Relaxed surfaces of TaMo5Te8H (P-1)

Miller indices refer to the conventional cell with roughly a = 14.4 Å, b = 7.2 Å, c = 7.3 Å, alpha = 92.8°, beta = 92.0°, gamma = 92.7°. A slab's termination, or an adsorbate's site, needn't be the most stable one. Unless it was free, the lattice is the bulk crystal's, which may come from another functional.

A (001) slab (4 H, 20 Mo, 4 Ta and 32 Te atoms), relaxed in r2SCAN:
60
Lattice="7.1644 0 0 0.8289 14.4102 0 0 0 27.6603" pbc="T T F"
Te 3.529 12.672 7.438
Te 3.108 5.585 7.452
Te 1.605 2.123 8.094
Te 2.053 9.247 8.162
Ta 3.814 0.583 8.303
Te 7.073 13.606 8.443
Te 6.636 6.365 8.473
Mo 4.31 7.795 8.455
Te 5.307 2.779 9.214
Te 5.716 9.986 9.285
Mo 2.427 14.15 9.596
Mo 2.055 6.912 9.653
Mo 4.381 5.426 9.883
Mo 4.779 12.618 9.921
H 3.453 0.069 10.242
H 3.864 7.276 10.268
Mo 2.934 1.948 10.509
Mo 3.33 9.138 10.584
Mo 5.318 0.442 10.779
Mo 5.694 7.655 10.814
Te 2.007 4.583 11.099
Te 2.405 11.814 11.082
Te 0.665 0.964 11.929
Te 1.102 8.215 11.961
Mo 3.434 6.771 12.096
Te 5.752 5.312 12.239
Ta 3.901 13.992 12.234
Te 6.197 12.49 12.258
Te 4.296 1.988 12.904
Te 4.683 9.123 12.958
Te 2.855 5.744 14.702
Te 3.242 12.88 14.756
Ta 3.636 0.876 15.427
Te 1.341 2.378 15.402
Te 1.785 9.555 15.421
Mo 4.103 8.097 15.564
Te 6.436 6.652 15.7
Te 6.872 13.903 15.731
Te 5.132 3.053 16.579
Te 5.531 10.285 16.561
Mo 1.843 7.212 16.846
Mo 1.39 0.015 16.881
Mo 4.208 5.729 17.076
Mo 4.604 12.919 17.151
H 3.256 0.388 17.419
H 3.674 7.591 17.392
Mo 2.759 2.25 17.74
Mo 3.156 9.442 17.777
Mo 5.482 7.956 18.007
Mo 5.11 0.717 18.065
Te 1.821 4.882 18.375
Te 2.231 12.088 18.446
Te 0.464 1.261 19.218
Mo 3.228 7.073 19.206
Te 0.902 8.502 19.187
Ta 3.724 14.284 19.357
Te 5.484 5.62 19.498
Te 5.933 12.745 19.566
Te 4.009 2.195 20.223
Te 4.429 9.282 20.209

A (100) slab (2 H, 10 Mo, 2 Ta and 16 Te atoms), relaxed in r2SCAN with the first 10 atoms held:
30
Lattice="7.1644 0 0 -0.2279 7.2272 0 0 0 27.5421" pbc="T T F"
Te 5.418 1.38 10.991
Te 1.846 0.382 11.955
Mo 3.182 2.799 12.021
Te 4.569 5.153 12.246
Te 0.754 3.911 12.875
Te 4.098 2.205 14.636
Te 0.342 0.996 15.299
Mo 1.68 3.363 15.524
Te 3.009 5.754 15.661
Te 6.626 4.703 16.515
Te 4.421 2.444 7.424
Te 0.698 1.242 8.032
Te 3.424 5.933 8.346
Mo 2.086 3.529 8.36
Te -0.147 4.935 9.257
Ta 3.016 1.203 9.549
Mo 4.505 3.742 9.855
H 2.644 3.162 10.165
Mo 0.771 2.561 10.487
Ta 2.237 5.109 10.756
Mo 2.663 1.117 16.763
Mo 4.037 3.541 17.038
H 2.215 2.928 17.343
Mo 0.395 2.333 17.698
Mo 1.768 4.722 17.978
Te 4.979 1.174 18.298
Te 1.429 0.092 19.088
Mo 2.73 2.48 19.153
Te 4.099 4.769 19.497
Te 0.461 3.611 20.14

A (010) slab (4 H, 20 Mo, 4 Ta and 32 Te atoms), relaxed in r2SCAN:
60
Lattice="7.2308 0 0 -0.4294 14.4276 0 0 0 27.5795" pbc="T T F"
Te 5.121 6.278 7.432
Te 4.908 13.519 7.418
Te 1.197 12.279 8.033
Te 1.491 5.099 8.061
Mo 3.037 0.145 8.426
Mo 2.844 7.388 8.424
Te 4.377 2.558 8.488
Te 4.149 9.783 8.477
Te 0.792 1.533 9.282
Te 0.577 8.68 9.269
Mo 3.819 5.15 9.591
Mo 3.494 12.33 9.572
Ta 5.539 0.279 9.924
Mo 5.183 7.549 9.875
H 3.365 6.941 10.235
H 3.134 14.147 10.255
Mo 1.531 6.322 10.525
Ta 1.16 13.536 10.495
Mo 3.143 1.559 10.807
Mo 2.901 8.756 10.809
Te 5.86 12.295 11.045
Te 6.139 5.206 11.055
Te 2.546 4.114 11.883
Te 2.328 11.327 11.907
Mo 3.878 6.51 12.063
Mo 3.657 13.743 12.115
Te 5.449 1.714 12.288
Te 5.231 8.868 12.27
Te 1.647 0.413 12.934
Te 1.456 7.665 12.908
Te 4.702 13.178 14.646
Te 4.894 5.926 14.672
Te 1.119 4.723 15.31
Te 0.901 11.877 15.291
Mo 2.472 7.081 15.517
Mo 2.264 14.276 15.464
Te 4.022 2.264 15.673
Te 3.803 9.477 15.696
Te 0.489 1.296 16.534
Te 0.211 8.385 16.524
Mo 3.449 4.835 16.771
Mo 3.207 12.032 16.772
Ta 5.19 0.055 17.085
Mo 4.819 7.269 17.055
H 2.985 6.65 17.345
H 2.786 13.872 17.324
Mo 1.167 6.042 17.704
Ta 0.81 13.312 17.655
Mo 2.856 1.261 18.008
Mo 2.531 8.441 17.988
Te 5.772 4.911 18.31
Te 5.558 12.057 18.298
Te 2.201 3.808 19.103
Te 1.973 11.032 19.092
Mo 3.506 6.203 19.155
Mo 3.312 13.446 19.154
Te 5.153 1.312 19.547
Te 4.858 8.492 19.519
Te 1.229 7.313 20.148
Te 1.442 0.072 20.162

A (101) slab (4 H, 20 Mo, 4 Ta and 32 Te atoms), relaxed in r2SCAN with the first 32 atoms held:
60
Lattice="7.1644 0 0 0.6011 16.324 0 0 0 29.8836" pbc="T T F"
Te 2.643 12.134 11.689
Te 4.033 7.99 11.797
Te 1.355 3.063 12.132
Ta 2.853 5.487 12.194
Te 6.19 13.382 12.215
Mo 2.281 0.468 12.896
Te 5.17 4.203 12.932
Mo 1.614 14.379 12.996
H 3.427 14.965 13.379
Te 1.083 9.403 13.827
Mo 5.24 15.551 13.762
Mo 3.972 13.138 13.863
Te 0.062 0.224 14.544
Ta 3.4 8.119 14.565
Te 4.898 10.543 14.626
Te 2.22 5.616 14.962
Te 3.61 1.472 15.069
Te 1.554 12.899 15.303
Mo 2.984 15.278 15.261
Te 5.792 6.936 15.389
Mo 2.47 10.312 16.01
Te 5.31 14.053 16.057
Mo 1.148 7.936 16.181
H 3.013 8.504 16.567
Mo 4.878 9.071 16.954
Te 0.715 2.954 17.078
Mo 3.555 6.695 17.125
Te 7.398 10.071 17.746
Te 4.471 4.108 17.832
Mo 3.041 1.729 17.874
Te 2.415 15.535 18.066
Te 3.805 11.392 18.173
Te 1.378 6.05 7.445
Te 5.037 7.136 8.169
Ta 3.623 4.748 8.26
Te 2.537 2.252 8.486
Te 6.04 3.489 9.007
Mo 2.74 6.85 9.669
Mo 1.39 4.503 9.791
H 3.257 5.062 10.219
Mo 5.123 5.635 10.54
Te 1.623 15.835 10.651
Mo 3.748 3.247 10.77
Te 0.462 6.7 11.298
Te 4.678 0.633 11.376
Mo 3.859 14.621 11.554
Ta 2.671 8.922 18.495
Te 1.163 6.552 18.635
Te 5.35 0.393 18.67
Mo 2.088 3.915 19.245
Mo 0.756 1.493 19.385
Te 4.869 7.626 19.37
H 2.578 2.092 19.726
Mo 4.401 2.642 20.13
Mo 3.094 0.283 20.203
Te 6.98 3.666 20.913
Te 3.332 4.791 21.536
Mo 2.125 2.367 21.573
Te 1.424 16.303 21.714
Te 4.393 1.09 22.427

A (001) slab with C added as an adsorbate (1 C, 4 H, 20 Mo, 4 Ta and 32 Te atoms), relaxed in RPBE with the first 30 atoms held:
61
Lattice="7.2632 0 0 0.9049 14.66 0 0 0 27.8484" pbc="T T F"
Te 3.21 5.682 6.208
Te 3.655 12.884 6.196
Te 1.635 2.092 6.89
Te 2.14 9.355 6.953
Ta 3.88 0.554 7.093
Mo 4.42 7.9 7.239
Te 7.24 13.813 7.229
Te 6.767 6.452 7.254
Te 5.37 2.78 8.01
Te 5.824 10.111 8.089
Mo 2.138 6.998 8.441
Mo 2.542 14.349 8.394
Mo 4.491 5.496 8.66
Mo 4.912 12.806 8.7
H 3.514 0.027 9.044
H 3.967 7.362 9.066
Mo 2.98 1.928 9.32
Mo 3.427 9.244 9.395
Mo 5.398 0.414 9.578
Mo 5.818 7.749 9.617
Te 2.106 4.636 9.881
Te 2.532 11.983 9.881
Te 0.692 0.933 10.734
Te 1.177 8.304 10.763
Mo 3.533 6.842 10.907
Te 5.874 5.381 11.027
Te 6.36 12.691 11.042
Ta 4.026 14.187 11.045
Te 4.356 1.948 11.738
Te 4.791 9.199 11.796
Te 2.994 5.855 13.591
Te 3.318 13.106 13.627
Ta 3.703 0.855 14.348
Te 1.417 2.412 14.31
Te 1.91 9.683 14.312
Mo 4.234 8.223 14.466
Te 6.593 6.783 14.635
Te 7.006 14.079 14.696
Te 5.185 3.081 15.446
Te 5.635 10.44 15.457
Mo 1.438 0 15.776
Mo 1.954 7.317 15.76
Mo 4.344 5.833 16.008
Mo 4.671 13.125 16.059
H 3.296 0.371 16.308
H 3.798 7.716 16.307
Mo 2.781 2.234 16.687
Mo 3.238 9.574 16.709
Mo 5.211 0.773 16.998
Mo 5.603 8.102 16.959
Te 1.939 4.975 17.301
Te 2.233 12.255 17.307
Te 0.476 1.489 18.111
Mo 3.331 7.196 18.14
Te 0.983 8.614 18.121
Ta 3.603 14.478 18.231
Te 5.605 5.735 18.467
Te 5.988 12.805 18.546
C 4.629 0.236 18.828
Te 4.092 2.287 19.232
Te 4.537 9.429 19.179

A (001) slab with C added as an adsorbate (1 C, 4 H, 20 Mo, 4 Ta and 32 Te atoms), relaxed in RPBE with the first 30 atoms held:
61
Lattice="7.2632 0 0 0.9049 14.66 0 0 0 27.8484" pbc="T T F"
Te 3.21 5.682 6.208
Te 3.655 12.884 6.196
Te 1.635 2.092 6.89
Te 2.14 9.355 6.953
Ta 3.88 0.554 7.093
Mo 4.42 7.9 7.239
Te 7.24 13.813 7.229
Te 6.767 6.452 7.254
Te 5.37 2.78 8.01
Te 5.824 10.111 8.089
Mo 2.138 6.998 8.441
Mo 2.542 14.349 8.394
Mo 4.491 5.496 8.66
Mo 4.912 12.806 8.7
H 3.514 0.027 9.044
H 3.967 7.362 9.066
Mo 2.98 1.928 9.32
Mo 3.427 9.244 9.395
Mo 5.398 0.414 9.578
Mo 5.818 7.749 9.617
Te 2.106 4.636 9.881
Te 2.532 11.983 9.881
Te 0.692 0.933 10.734
Te 1.177 8.304 10.763
Mo 3.533 6.842 10.907
Te 5.874 5.381 11.027
Te 6.36 12.691 11.042
Ta 4.026 14.187 11.045
Te 4.356 1.948 11.738
Te 4.791 9.199 11.796
Te 2.974 5.852 13.575
Te 3.418 13.101 13.653
Te 1.917 9.682 14.31
Ta 3.793 0.86 14.405
Te 1.441 2.366 14.406
Mo 4.253 8.209 14.446
Te 6.602 6.754 14.585
Te 7.113 14.063 14.651
Te 5.217 3.176 15.296
Te 5.7 10.396 15.435
Mo 1.964 7.321 15.748
Mo 2.404 14.625 15.795
Mo 4.352 5.848 15.968
Mo 4.855 13.074 16.012
H 3.375 0.297 16.302
H 3.809 7.715 16.301
Mo 3.302 9.574 16.677
Mo 2.835 2.328 16.795
Mo 5.64 8.075 16.917
Mo 5.447 0.669 17.023
Te 1.915 4.997 17.319
Te 2.422 12.235 17.268
C 4.712 2.444 17.354
Mo 3.363 7.192 18.131
Te 1.019 8.641 18.094
Te 0.651 1.241 18.235
Ta 3.894 14.38 18.178
Te 5.641 5.725 18.411
Te 6.235 12.927 18.422
Te 4.573 9.405 19.145
Te 4.16 1.955 19.439

A (001) slab with O added as an adsorbate (4 H, 20 Mo, 1 O, 4 Ta and 32 Te atoms), relaxed in RPBE with the first 30 atoms held:
61
Lattice="7.2632 0 0 0.9049 14.66 0 0 0 27.8484" pbc="T T F"
Te 3.21 5.682 6.208
Te 3.655 12.884 6.196
Te 1.635 2.092 6.89
Te 2.14 9.355 6.953
Ta 3.88 0.554 7.093
Mo 4.42 7.9 7.239
Te 7.24 13.813 7.229
Te 6.767 6.452 7.254
Te 5.37 2.78 8.01
Te 5.824 10.111 8.089
Mo 2.138 6.998 8.441
Mo 2.542 14.349 8.394
Mo 4.491 5.496 8.66
Mo 4.912 12.806 8.7
H 3.514 0.027 9.044
H 3.967 7.362 9.066
Mo 2.98 1.928 9.32
Mo 3.427 9.244 9.395
Mo 5.398 0.414 9.578
Mo 5.818 7.749 9.617
Te 2.106 4.636 9.881
Te 2.532 11.983 9.881
Te 0.692 0.933 10.734
Te 1.177 8.304 10.763
Mo 3.533 6.842 10.907
Te 5.874 5.381 11.027
Te 6.36 12.691 11.042
Ta 4.026 14.187 11.045
Te 4.356 1.948 11.738
Te 4.791 9.199 11.796
Te 2.972 5.81 13.563
Te 3.351 13.041 13.578
Ta 3.681 0.802 14.305
Te 1.345 2.294 14.284
Te 1.859 9.637 14.373
Mo 4.205 8.177 14.469
Te 6.56 6.713 14.607
Te 6.988 14.036 14.676
Te 5.125 2.989 15.486
Te 5.59 10.388 15.497
Mo 1.926 7.245 15.747
Mo 2.325 14.565 15.767
Mo 4.322 5.758 15.965
Mo 4.66 13.068 16.056
H 3.254 0.293 16.241
H 3.766 7.639 16.304
Mo 2.724 2.102 16.686
Mo 3.229 9.499 16.741
Mo 5.012 0.626 16.978
Mo 5.585 8.005 16.951
Te 1.917 4.864 17.248
Te 2.269 12.226 17.302
Te 0.404 1.221 18.055
Mo 3.311 7.077 18.127
Te 0.962 8.521 18.127
Te 5.6 5.629 18.404
Te 5.903 12.953 18.506
Ta 3.458 14.207 19.025
Te 3.929 1.983 19.187
Te 4.5 9.287 19.194
O 3.055 13.746 20.651

A (001) slab (4 H, 20 Mo, 4 Ta and 32 Te atoms), relaxed in RPBE with the first 30 atoms held:
60
Lattice="7.2632 0 0 0.9049 14.66 0 0 0 27.8484" pbc="T T F"
Te 3.21 5.682 6.208
Te 3.655 12.884 6.196
Te 1.635 2.092 6.89
Te 2.14 9.355 6.953
Ta 3.88 0.554 7.093
Mo 4.42 7.9 7.239
Te 7.24 13.813 7.229
Te 6.767 6.452 7.254
Te 5.37 2.78 8.01
Te 5.824 10.111 8.089
Mo 2.138 6.998 8.441
Mo 2.542 14.349 8.394
Mo 4.491 5.496 8.66
Mo 4.912 12.806 8.7
H 3.514 0.027 9.044
H 3.967 7.362 9.066
Mo 2.98 1.928 9.32
Mo 3.427 9.244 9.395
Mo 5.398 0.414 9.578
Mo 5.818 7.749 9.617
Te 2.106 4.636 9.881
Te 2.532 11.983 9.881
Te 0.692 0.933 10.734
Te 1.177 8.304 10.763
Mo 3.533 6.842 10.907
Te 5.874 5.381 11.027
Te 6.36 12.691 11.042
Ta 4.026 14.187 11.045
Te 4.356 1.948 11.738
Te 4.791 9.199 11.796
Te 2.971 5.796 13.559
Te 3.404 13.041 13.615
Ta 3.735 0.804 14.304
Te 1.405 2.304 14.311
Te 1.886 9.614 14.329
Mo 4.229 8.155 14.447
Te 6.585 6.694 14.588
Te 7.071 14.063 14.616
Te 5.23 3.011 15.467
Te 5.656 10.359 15.473
Mo 1.944 7.246 15.737
Mo 2.366 14.582 15.773
Mo 4.338 5.75 15.956
Mo 4.785 13.068 16.03
H 3.345 0.305 16.312
H 3.795 7.631 16.283
Mo 2.851 2.188 16.652
Mo 3.273 9.499 16.695
Mo 5.626 7.997 16.913
Mo 5.22 0.648 16.957
Te 1.94 4.883 17.264
Te 2.395 12.216 17.343
Te 0.524 1.179 18.123
Mo 3.345 7.094 18.114
Te 0.997 8.54 18.101
Ta 3.884 14.441 18.261
Te 5.625 5.639 18.399
Te 6.128 12.9 18.46
Te 4.555 9.312 19.145
Te 4.111 2.108 19.158
